Relaxed point defects in Ga3AlN4 (Cm)

Each is one defect in a periodic cell, named by the atoms that it adds and removes. Nearby atoms may have rearranged, and its site needn't be the most stable one. Unless it was free, the lattice is the bulk crystal's, which may come from another functional.

Zn in place of one Ga atom (Al9Ga26N36Zn, charge -1), relaxed in r2SCAN:
72
Lattice="0 -9.4907 0 9.0704 0 4.8358 -8.3997 -4.7454 4.8317" pbc="T T T"
Ga 0.003 -6.327 0.001
N -1.465 -9.489 1.274
N -1.467 -6.321 1.272
N -1.466 -3.166 1.272
Ga 4.512 -9.49 2.405
Ga -1.286 -7.908 2.403
Ga -1.294 -4.743 2.396
Ga -1.286 -1.579 2.403
Ga -4.42 -11.073 2.808
Zn 1.405 -9.495 2.809
Ga -4.421 -7.913 2.807
Ga 1.389 -6.345 2.816
Ga -4.426 -4.747 2.81
Ga 1.39 -3.151 2.817
N -5.417 -12.65 3.34
N -5.425 -9.493 3.349
N -5.417 -6.336 3.34
N 6.233 -9.492 3.355
N 0.366 -7.859 3.372
N 6.221 -6.327 3.355
N 0.404 -4.748 3.354
N 6.221 -3.166 3.354
N 0.366 -1.639 3.372
N -2.713 -11.07 3.726
N -2.713 -7.909 3.726
N 3.115 -6.326 3.726
N -2.707 -4.744 3.723
N 3.116 -3.164 3.727
N 3.176 -9.49 3.758
Ga -2.573 -12.651 4.832
Ga 3.252 -11.061 4.825
Ga -2.572 -9.49 4.83
Ga -8.397 -7.906 4.832
Ga 3.25 -7.919 4.825
Ga -2.573 -6.328 4.832
Ga -8.38 -4.744 4.84
Ga 3.246 -4.745 4.828
Al -5.724 -12.668 5.217
Al 0.106 -11.078 5.209
Al -5.72 -9.492 5.221
Al 5.929 -9.491 5.222
Al 0.106 -7.907 5.209
Al -5.723 -6.317 5.217
Al 5.929 -6.328 5.225
Al 0.102 -4.747 5.219
Al 5.929 -3.164 5.225
N -6.63 -4.748 5.639
N -6.644 -11.073 5.713
N -0.825 -9.493 5.722
N -6.645 -7.912 5.713
N 5.007 -7.906 5.724
N -0.83 -6.325 5.729
N 4.998 -4.746 5.717
N -0.83 -3.17 5.729
N 5.008 -1.587 5.724
N -4.039 -12.653 6.106
N 1.783 -11.075 6.11
N -4.04 -9.49 6.109
N 1.782 -7.907 6.111
N -4.038 -6.327 6.106
N 1.782 -4.746 6.11
Ga -3.884 -11.075 7.227
Ga 1.942 -9.491 7.222
Ga -3.884 -7.904 7.227
Ga 1.943 -6.329 7.231
Ga 1.943 -3.162 7.23
Ga -1.177 -12.657 7.649
Ga -1.176 -9.491 7.644
Ga -1.176 -6.326 7.649
N 0.536 -12.649 8.557
N 0.54 -9.49 8.559
N 0.536 -6.33 8.557

Zn in place of one Ga atom (Al9Ga26N36Zn, charge +1, atomic moments summing to 1.6 μB), relaxed in r2SCAN:
72
Lattice="0 -9.4907 0 9.0704 0 4.8358 -8.3997 -4.7454 4.8317" pbc="T T T"
Ga -0.001 -6.326 0.002
N -1.457 -9.493 1.288
N -1.462 -6.33 1.279
N -1.464 -3.165 1.279
Ga -1.296 -7.911 2.397
Ga 4.522 -6.335 2.41
Ga -1.302 -4.75 2.394
Ga -1.295 -1.589 2.395
Ga -4.427 -11.076 2.812
Ga 1.403 -9.495 2.795
Ga -4.426 -7.912 2.812
Ga 1.399 -6.329 2.811
Ga -4.427 -4.751 2.806
Ga 1.398 -3.171 2.808
N -5.424 -12.66 3.345
N -5.428 -6.331 3.341
N 0.407 -11.077 3.354
N -5.421 -9.495 3.351
N 6.264 -9.484 3.394
N 0.409 -7.914 3.354
N 6.224 -6.324 3.358
N 0.399 -4.749 3.353
N 6.221 -3.164 3.355
N -2.707 -11.075 3.726
N -2.704 -7.917 3.721
N 3.113 -6.326 3.73
N -2.711 -4.75 3.723
N 3.113 -3.164 3.727
N 3.091 -9.489 3.766
Ga -2.575 -9.493 4.835
Ga 3.255 -7.902 4.846
Ga -2.579 -6.333 4.83
Ga 3.25 -4.747 4.837
Ga -2.57 -3.175 4.831
Ga 9.067 -3.166 4.835
Ga 3.258 -1.595 4.843
Ga 9.069 -0.004 4.834
Al -5.726 -12.659 5.212
Al 0.103 -11.071 5.222
Al -5.724 -9.497 5.217
Al 5.931 -9.488 5.241
Al 0.103 -7.914 5.221
Al -5.724 -6.339 5.208
Al 5.929 -6.327 5.228
Al 0.102 -4.749 5.221
Al 5.929 -3.164 5.226
N -6.651 -11.077 5.717
N -0.827 -9.494 5.719
N -6.657 -7.918 5.715
N 4.999 -7.906 5.726
N -0.83 -6.331 5.718
N -6.65 -4.753 5.709
N 4.999 -4.746 5.718
N -0.827 -3.166 5.721
N 5 -1.584 5.725
N -4.045 -12.618 6.084
N 1.782 -11.072 6.113
N -4.042 -9.496 6.109
N 1.779 -7.911 6.114
N -4.053 -6.369 6.074
N 1.78 -4.746 6.108
Ga 1.944 -9.492 7.234
Ga -3.881 -7.909 7.233
Ga 1.941 -6.327 7.226
Zn -3.856 -4.769 7.222
Ga 1.946 -3.171 7.226
Ga -1.179 -12.649 7.646
Ga -1.178 -9.49 7.642
Ga -1.186 -6.33 7.64
N 0.54 -12.65 8.559
N 0.536 -9.49 8.559
N 0.534 -6.326 8.557

Zn in place of one Ga atom (Al9Ga26N36Zn, charge +3), loosely relaxed in r2SCAN:
72
Lattice="0 -9.4907 0 9.0704 0 4.8358 -8.3997 -4.7454 4.8317" pbc="T T T"
Ga -0.015 -6.251 0.164
N -1.445 -3.118 1.258
N -1.509 -6.165 1.361
Ga -1.272 -7.732 2.445
Ga 4.517 -6.324 2.407
Ga -1.299 -4.673 2.478
Ga -1.25 -1.835 2.593
Ga -4.398 -11.041 2.808
Ga 1.414 -9.478 2.814
Ga -4.412 -7.924 2.803
Ga 1.41 -6.311 2.832
Ga -4.402 -4.772 2.828
Ga 1.451 -3.181 2.802
N 0.408 -7.91 3.34
N -5.409 -6.344 3.339
N -5.415 -12.646 3.361
N 0.434 -11.076 3.374
N -5.402 -9.496 3.357
N 6.231 -6.342 3.385
N 0.419 -4.721 3.377
N 6.235 -3.209 3.359
N -2.695 -11.062 3.737
N 3.124 -9.49 3.72
N -2.688 -7.932 3.692
N 3.117 -6.324 3.734
N 3.141 -3.161 3.731
N -2.713 -4.718 3.771
N 8.213 -8.078 4.486
Ga 3.243 -7.908 4.817
Ga -2.552 -6.341 4.828
Zn -8.071 -5.055 4.752
Ga 3.277 -4.751 4.811
Ga 3.285 -1.569 4.795
Ga -2.581 -12.658 4.886
Ga -2.553 -9.474 4.853
Al 5.784 -9.46 5.044
Al -5.699 -12.643 5.239
Al -5.695 -9.503 5.223
Al 0.118 -7.93 5.224
Al -5.66 -6.383 5.211
Al 0.108 -4.763 5.237
Al 5.934 -3.148 5.213
Al 0.121 -11.071 5.263
Al 5.912 -6.271 5.252
N 7.605 -8.72 5.467
N -6.649 -11.084 5.73
N -0.809 -9.506 5.726
N -6.642 -7.931 5.71
N 5.011 -7.885 5.712
N -0.807 -6.349 5.69
N 4.988 -4.704 5.74
N 5.044 -1.547 5.724
N -6.518 -4.764 5.76
N -0.795 -3.168 5.769
N -4.038 -12.636 6.12
N 1.811 -11.079 6.115
N -4.023 -9.509 6.11
N 1.802 -7.955 6.094
N -4.013 -6.389 6.082
N 1.787 -4.773 6.125
Ga 2.209 -3.182 7.001
Ga -3.945 -4.791 7.146
Ga 1.974 -9.501 7.247
Ga -3.852 -7.936 7.229
Ga 1.974 -6.391 7.203
Ga -1.354 -12.727 7.606
Ga -1.165 -9.519 7.645
Ga -1.199 -6.384 7.598
N -2.261 -4.832 8.073
N 0.515 -6.457 8.464
N 0.55 -9.585 8.557
Ga 0.699 -7.968 9.644

Zn in place of one Ga atom (Al9Ga26N36Zn, atomic moments summing to 0.8 μB), relaxed in r2SCAN:
72
Lattice="0 -9.4907 0 9.0704 0 4.8358 -8.3997 -4.7454 4.8317" pbc="T T T"
Ga 0 -6.329 0.013
Zn 0.016 -0.012 0.027
N -1.512 -9.472 1.305
N -1.467 -6.318 1.279
N -1.464 -3.154 1.274
Ga -1.3 -11.056 2.387
Ga -1.311 -7.911 2.397
Ga -1.303 -4.737 2.395
Ga -4.423 -11.068 2.806
Ga 1.401 -9.48 2.793
Ga -4.424 -7.905 2.806
Ga 1.396 -6.325 2.808
Ga -4.426 -4.744 2.807
Ga 1.398 -3.155 2.803
N -5.42 -12.651 3.348
N 0.4 -11.066 3.347
N -5.424 -9.489 3.347
N 6.215 -9.49 3.348
N 0.397 -7.904 3.348
N -5.422 -6.326 3.344
N 0.402 -4.738 3.346
N 6.222 -6.321 3.353
N 6.22 -3.163 3.351
N -2.71 -11.066 3.723
N 3.114 -9.486 3.728
N -2.716 -7.898 3.731
N 3.113 -6.32 3.72
N -2.71 -4.737 3.721
N 3.112 -3.159 3.72
Ga -2.577 -9.483 4.829
Ga -8.398 -7.893 4.831
Ga 3.248 -7.904 4.827
Ga -2.574 -6.32 4.83
Ga 3.251 -4.741 4.827
Ga -2.571 -3.16 4.828
Ga 3.25 -1.58 4.827
Al -5.713 -12.655 5.224
Al 0.102 -11.067 5.215
Al -5.72 -9.485 5.216
Al 5.927 -9.481 5.224
Al 0.104 -7.905 5.215
Al -5.716 -6.313 5.217
Al 5.926 -6.323 5.223
Al 0.106 -4.744 5.216
Al 5.928 -3.156 5.22
N -6.648 -11.068 5.714
N -0.826 -9.488 5.715
N -6.648 -7.903 5.71
N 4.991 -7.899 5.714
N -0.825 -6.323 5.708
N -6.587 -4.737 5.738
N 4.999 -4.739 5.715
N -0.822 -3.161 5.71
N 4.992 -1.58 5.715
N -4.028 -12.641 6.108
N 1.781 -11.071 6.108
N -4.042 -9.486 6.107
N 1.784 -7.913 6.098
N -4.033 -6.327 6.107
N 1.785 -4.744 6.102
Ga -3.878 -11.066 7.226
Ga 1.945 -9.488 7.225
Ga -3.879 -7.905 7.224
Ga 1.943 -6.331 7.226
Ga -3.887 -4.744 7.221
Ga 1.951 -3.172 7.227
Ga -1.189 -12.656 7.638
Ga -1.179 -9.487 7.641
Ga -1.173 -6.324 7.639
N 0.527 -12.602 8.519
N 0.533 -6.358 8.514
N 0.538 -9.489 8.555

Zn in place of one Ga atom (Al9Ga26N36Zn, charge +2, atomic moments summing to 0.7 μB), loosely relaxed in r2SCAN:
72
Lattice="0 -9.4907 0 9.0704 0 4.8358 -8.3997 -4.7454 4.8317" pbc="T T T"
Ga -0.039 -6.3 0.14
N -1.446 -3.122 1.259
N -1.516 -6.166 1.36
Ga -1.276 -7.766 2.398
Ga 4.514 -6.319 2.406
Ga -1.302 -4.676 2.472
Ga -1.25 -1.8 2.56
Ga -4.4 -11.039 2.806
Ga 1.416 -9.476 2.809
Ga -4.414 -7.921 2.792
Ga 1.401 -6.312 2.827
Ga -4.403 -4.769 2.829
Ga 1.447 -3.176 2.802
N 0.402 -7.91 3.335
N -5.409 -6.344 3.341
N -5.417 -12.644 3.361
N 0.429 -11.073 3.373
N -5.41 -9.494 3.355
N 6.207 -6.33 3.376
N 0.416 -4.717 3.38
N 6.232 -3.2 3.357
N -2.692 -11.063 3.733
N 3.121 -9.487 3.722
N -2.686 -7.932 3.682
N 3.107 -6.318 3.731
N 3.14 -3.155 3.732
N -2.714 -4.713 3.773
N 8.294 -8.089 4.445
Ga -2.558 -9.471 4.845
Ga 3.245 -7.905 4.819
Ga -2.552 -6.343 4.82
Zn -8.108 -5.042 4.777
Ga 3.275 -4.748 4.812
Ga 3.299 -1.56 4.801
Ga -2.57 -12.654 4.897
Al 5.854 -9.427 5.076
Al -5.708 -12.651 5.242
Al -5.708 -9.509 5.221
Al 0.115 -7.927 5.215
Al -5.667 -6.377 5.215
Al 5.914 -6.28 5.247
Al 0.103 -4.759 5.242
Al 5.936 -3.142 5.211
Al 0.116 -11.073 5.261
N 7.665 -8.805 5.51
N -6.659 -11.088 5.726
N 5.059 -11.022 5.725
N -0.814 -9.503 5.723
N -6.645 -7.933 5.71
N 4.988 -7.879 5.706
N -0.809 -6.347 5.69
N 4.988 -4.701 5.74
N -6.509 -4.773 5.765
N -0.792 -3.165 5.789
N -4.04 -12.633 6.117
N 1.811 -11.084 6.113
N -4.031 -9.505 6.1
N 1.794 -7.956 6.091
N -4.01 -6.386 6.08
N 1.785 -4.774 6.125
Ga 2.182 -3.187 7.028
Ga 1.962 -9.502 7.246
Ga -3.853 -7.932 7.224
Ga 1.968 -6.393 7.209
Ga -3.936 -4.785 7.155
Ga -1.176 -9.52 7.646
Ga -1.191 -6.371 7.608
Ga -1.317 -12.711 7.664
N -2.257 -4.822 8.085
N 0.525 -6.475 8.465
N 0.543 -9.597 8.557
Ga 0.693 -7.976 9.638
